Relaxed surfaces of ScZr2V3N3 (Pmmn)

Miller indices refer to the conventional cell with roughly a = 3.2 Å, b = 9.6 Å, c = 7.3 Å. A slab's termination, or an adsorbate's site, needn't be the most stable one. Unless it was free, the lattice is the bulk crystal's, which may come from another functional.

A (001) slab (12 N, 4 Sc, 12 V and 8 Zr atoms), relaxed in r2SCAN:
36
Lattice="3.2204 0 0 0 9.6545 0 0 0 27.45" pbc="T T F"
N 2.415 2.414 7.506
N 2.415 5.612 7.55
Sc 0.805 7.241 7.627
N 2.415 8.87 7.55
Zr 0.805 0.793 7.669
Zr 0.805 4.034 7.669
V 2.415 2.414 9.563
V 2.415 5.64 9.564
V 2.415 8.842 9.564
V 0.805 0.806 10.584
V 0.805 4.021 10.584
V 0.805 7.241 10.595
N 0.805 0.804 12.618
Sc 2.415 2.414 12.591
N 0.805 4.023 12.618
Zr 2.415 5.63 12.561
N 0.805 7.241 12.647
Zr 2.415 8.852 12.561
N 2.415 2.414 14.803
N 2.415 5.631 14.832
N 2.415 8.851 14.832
Zr 0.805 0.803 14.889
Zr 0.805 4.024 14.889
Sc 0.805 7.241 14.859
V 2.415 2.414 16.855
V 2.415 5.634 16.866
V 2.415 8.848 16.866
V 0.805 0.812 17.886
V 0.805 4.015 17.886
V 0.805 7.241 17.887
Sc 2.415 2.414 19.823
Zr 2.415 5.62 19.781
Zr 2.415 8.861 19.781
N 0.805 0.785 19.9
N 0.805 4.043 19.9
N 0.805 7.241 19.944
